Relaxed point defects in Pt2Si (I4/mmm)

Each is one defect in a periodic cell, named by the atoms that it adds and removes. Nearby atoms may have rearranged, and its site needn't be the most stable one. Unless it was free, the lattice is the bulk crystal's, which may come from another functional.

One interstitial Al atom (AlPt54Si27), relaxed in r2SCAN with the lattice free:
82
Lattice="-11.8049 0 0 5.9025 5.9024 9.0722 0 23.6097 18.1444" pbc="T T T"
Pt -3.926 1.966 1.517
Pt -0.006 1.966 1.517
Si -9.841 1.961 3.007
Si -5.897 1.961 3.007
Si -1.966 2.001 3.048
Pt -9.846 3.933 4.497
Pt -5.891 3.933 4.497
Pt -1.966 3.933 4.532
Si -7.869 3.933 5.942
Si -3.898 3.933 6.015
Si -0.035 3.933 6.015
Si -3.938 7.863 6.057
Si 0.006 7.863 6.057
Pt -7.869 5.91 7.489
Pt -3.933 5.893 7.546
Pt 0.001 5.893 7.546
Pt -9.829 7.868 7.546
Pt -5.909 7.868 7.546
Pt -1.966 7.864 7.563
Pt -7.869 9.835 7.564
Pt -3.937 9.835 7.563
Pt 0.005 9.835 7.563
Si -5.862 5.939 9.068
Si 1.929 5.939 9.068
Si -9.834 9.835 9.068
Si -5.903 9.835 9.068
Si -1.966 9.835 9.068
Pt -1.966 7.864 10.573
Pt -7.869 9.835 10.572
Pt -3.937 9.835 10.573
Pt 0.005 9.835 10.573
Pt -5.909 11.802 10.589
Pt -1.966 11.806 10.573
Pt 1.976 11.802 10.589
Pt -7.869 13.761 10.647
Pt -3.933 13.778 10.589
Pt 0.001 13.778 10.589
Si -3.938 11.807 12.079
Si 0.006 11.807 12.079
Si 3.936 11.767 12.12
Si -3.898 15.738 12.12
Si -0.035 15.738 12.12
Si -7.869 15.738 12.193
Pt -5.898 11.806 13.604
Pt -1.966 11.813 13.569
Pt 1.965 11.806 13.604
Pt -3.937 13.766 13.604
Pt 0.005 13.766 13.604
Pt 3.936 13.76 13.638
Pt -5.891 15.738 13.638
Pt -1.966 15.738 13.604
Pt 1.959 15.738 13.638
Pt -7.869 17.715 13.638
Si -1.966 13.806 15.087
Si -5.897 17.709 15.129
Si -1.966 17.669 15.087
Si 1.964 17.709 15.129
Pt -3.926 17.705 16.618
Pt -0.006 17.705 16.618
Pt 3.936 17.709 16.635
Pt -9.836 19.68 16.618
Pt -5.902 19.68 16.618
Pt -1.966 19.663 16.561
Pt -7.869 21.64 16.636
Si -3.973 19.633 18.14
Si 0.04 19.633 18.14
Si -7.869 19.674 18.14
Al -1.966 21.64 18.14
Pt -7.869 21.64 19.644
Pt -3.943 21.64 19.719
Pt 0.011 21.64 19.719
Pt -5.902 23.6 19.661
Pt -1.966 23.617 19.719
Pt 1.969 23.6 19.661
Pt -7.869 25.565 22.641
Pt -5.898 23.611 22.676
Pt 1.965 23.611 22.676
Pt -3.937 25.571 22.676
Pt 0.005 25.571 22.676
Pt -5.892 27.542 25.633
Pt 1.959 27.542 25.633
Si -1.966 29.508 27.212
